Relaxed crystal structures

Pb2SnF6 (P4/nmm), relaxed in r2SCAN:
{"group": "P4/nmm", "origin": 2, "cell": {"a": 4.213, "c": 16.848}, "sites": [["Pb", "2c", 0.25, 0.25, 0.0876], ["Pb", "2c", 0.25, 0.25, 0.7431], ["Sn", "2c", 0.25, 0.25, 0.414], ["F", "2a", 0.75, 0.25, 0], ["F", "4f", 0.75, 0.25, 0.1732], ["F", "4f", 0.75, 0.25, 0.3725], ["F", "2c", 0.25, 0.25, 0.2893]]}

Hg2SnF6 (R-3), relaxed in r2SCAN:
{"group": "R-3", "cell": {"a": 7.643, "c": 8.923}, "sites": [["Sn", "3a", 0, 0, 0], ["Hg", "6c", 0, 0, 0.3585], ["F", "18f", 0.172, 0.2214, 0.1395]]}

Pb2SnF6 (P21), relaxed in PBEsol:
{"group": "P2_1", "cell": {"a": 4.242, "b": 4.242, "c": 16.961, "beta": 91.99}, "sites": [["Pb", "2a", 0.1735, 0, 0.2448], ["Pb", "2a", 0.2619, 0.0429, 0.5856], ["Sn", "2a", 0.2523, 0.0976, 0.9181], ["F", "2a", 0.2222, 0.1108, 0.7921], ["F", "2a", 0.218, 0.6038, 0.8779], ["F", "2a", 0.2365, 0.5619, 0.3301], ["F", "2a", 0.2526, 0.5507, 0.6698], ["F", "2a", 0.2535, 0.5435, 0.5], ["F", "2a", 0.2594, 0.6237, 0.1222]]}

Pb2SnF6 (C2/c), relaxed in r2SCAN:
{"group": "C2/c", "cell": {"a": 7.261, "b": 10.245, "c": 9.341, "beta": 70.58}, "sites": [["Sn", "4e", 0, 0.0362, 0.25], ["Pb", "8f", 0.0192, 0.3225, 0.9533], ["F", "8f", 0.3932, 0.9659, 0.1433], ["F", "8f", 0.1746, 0.1795, 0.3039], ["F", "8f", 0.1858, 0.1232, 0.0201]]}

Tl3SnF5 (I4), relaxed in PBEsol:
{"group": "I4", "cell": {"a": 6.66, "c": 8.339}, "sites": [["Sn", "2a", 0, 0, 0], ["Tl", "2a", 0, 0, 0.5539], ["Tl", "4b", 0, 0.5, 0.2789], ["F", "2a", 0, 0, 0.2475], ["F", "8c", 0.2847, 0.1641, 0.048]]}

Tl3SnF5 (Cmcm), relaxed in r2SCAN:
{"group": "Cmcm", "cell": {"a": 12.045, "b": 10.698, "c": 6.094}, "sites": [["Tl", "4c", 0, 0.136, 0.25], ["Tl", "8g", 0.2369, 0.8903, 0.25], ["Sn", "4c", 0, 0.6624, 0.25], ["F", "4c", 0, 0.8581, 0.25], ["F", "16h", 0.1304, 0.279, 0.5049]]}

Pb2SnF6 (Fmm2), relaxed in r2SCAN:
{"group": "Fmm2", "cell": {"a": 6.1, "b": 17.232, "c": 5.969}, "sites": [["Pb", "8c", 0, 0.1658, 0], ["Sn", "4a", 0, 0, 0.4627], ["F", "8b", 0.25, 0.25, 0.2254], ["F", "16e", 0.2149, 0.0831, 0.2732]]}

Hg2SnF6 (P-1), relaxed in r2SCAN:
{"group": "P-1", "cell": {"a": 5.104, "b": 5.255, "c": 5.838, "alpha": 102.33, "beta": 100.42, "gamma": 94.57}, "sites": [["Hg", "2i", 0.424, 0.3822, 0.6486], ["Sn", "1a", 0, 0, 0], ["F", "2i", 0.0771, 0.666, 0.8202], ["F", "2i", 0.2137, 0.9464, 0.2988], ["F", "2i", 0.3252, 0.1941, 0.9322]]}
